Computed properties of CaPbPI (Pmm2)

CaPbPI was built from BaPbPI (Pmm2; itself a randomly generated crystal) by replacing Ba by Ca.

Quantum ESPRESSO relaxed the cell in PBE, with SPMS 1.0 norm-conserving PBE pseudopotentials, cutoffs of 40 Ry for the orbitals and 160 Ry for the density, and Gaussian smearing of 0.02 eV. That geometry also served for the hybrid PBE0 (VASP). A copy was also relaxed with PBE+D3(BJ) (VASP).

Computing times, on virtual CPUs of a shared server
Method | k-points | One run
PBE (Quantum ESPRESSO) | 6×5×3 | 75 s on 1 CPU
PBE+D3(BJ) (VASP) | 6×5×3 | not given
PBE0 (VASP) | 4×3×2 | not given
One run is the wall time to compute the 4-atom cell from scratch, at fixed geometry with those k-points, plus any analysis of its bands, orbitals and charges, which differs between methods.

A machine-learned potential finds that this structure, once disturbed, distorts and gains at least 295 meV per atom. The PBE0 k-mesh misses a band edge, which was reached by a step of 0.53 eV along the PBE bands. Spin-orbit coupling is left out of the properties listed below, though the crystal holds I and Pb. The formation energy's elemental references include the I2 molecule and orthorhombic P.

The crystal is orthorhombic (Pmm2). Its primitive cell in extended XYZ format, in Å:
4
Lattice="4.2621 0 0 0 4.7349 0 0 0 8.3176" pbc="T T T"
P 2.131 0 2.46
I 0 2.367 7.095
Ca 2.131 2.367 0.959
Pb 0 0 4.157

Ca has 2 I at 3.05 and 2 P at 2.80 Å.

Property | PBE | PBE0 | PBE+D3(BJ)
Band gap (eV) | 0.00 | 1.12 | 0.00
Formation energy (eV/atom) | −0.681 | n/a | −0.667
Volume per atom (Å³) | 41.96 | n/a | 39.76
Highest TO phonon at Γ (cm⁻¹) | 272 | n/a | 291

It has no band gap in PBE. The machine-learned potential MACE-MPA-0 has no result, as it relaxes the parent to another structure.

At 0 K, PBE finds a vibration that is very soft or unstable.